Relaxed crystal structures

SrAuBi (P4/nmm), relaxed in r2SCAN+rVV10:
{"group": "P4/nmm", "origin": 2, "cell": {"a": 4.96, "c": 7.209}, "sites": [["Au", "2a", 0.75, 0.25, 0], ["Bi", "2c", 0.25, 0.25, 0.234], ["Sr", "2c", 0.25, 0.25, 0.7167]]}

SrAuN (C2/m), relaxed in r2SCAN+rVV10:
{"group": "C2/m", "cell": {"a": 7.362, "b": 4.026, "c": 8.67, "beta": 86.48}, "sites": [["Sr", "4i", 0.3529, 0, 0.1839], ["Au", "4i", 0.6674, 0, 0.4166], ["N", "4i", 0.0716, 0, 0.0341]]}

MgAuSb (P4/nmm), relaxed in r2SCAN+rVV10:
{"group": "P4/nmm", "origin": 2, "cell": {"a": 4.665, "c": 6.134}, "sites": [["Au", "2a", 0.75, 0.25, 0], ["Sb", "2c", 0.25, 0.25, 0.2812], ["Mg", "2c", 0.25, 0.25, 0.7439]]}

SrAgBi (P4/nmm), relaxed in r2SCAN+rVV10:
{"group": "P4/nmm", "origin": 2, "cell": {"a": 4.821, "c": 7.556}, "sites": [["Ag", "2a", 0.75, 0.25, 0], ["Bi", "2c", 0.25, 0.25, 0.2387], ["Sr", "2c", 0.25, 0.25, 0.6958]]}

SrAgSb (P4/nmm), relaxed in r2SCAN+rVV10:
{"group": "P4/nmm", "origin": 2, "cell": {"a": 4.717, "c": 7.487}, "sites": [["Ag", "2a", 0.75, 0.25, 0], ["Sb", "2c", 0.25, 0.25, 0.2339], ["Sr", "2c", 0.25, 0.25, 0.6877]]}

SrAgBi (P4/nmm), relaxed in r2SCAN:
{"group": "P4/nmm", "origin": 2, "cell": {"a": 4.855, "c": 7.607}, "sites": [["Ag", "2a", 0.75, 0.25, 0], ["Bi", "2c", 0.25, 0.25, 0.2385], ["Sr", "2c", 0.25, 0.25, 0.6965]]}
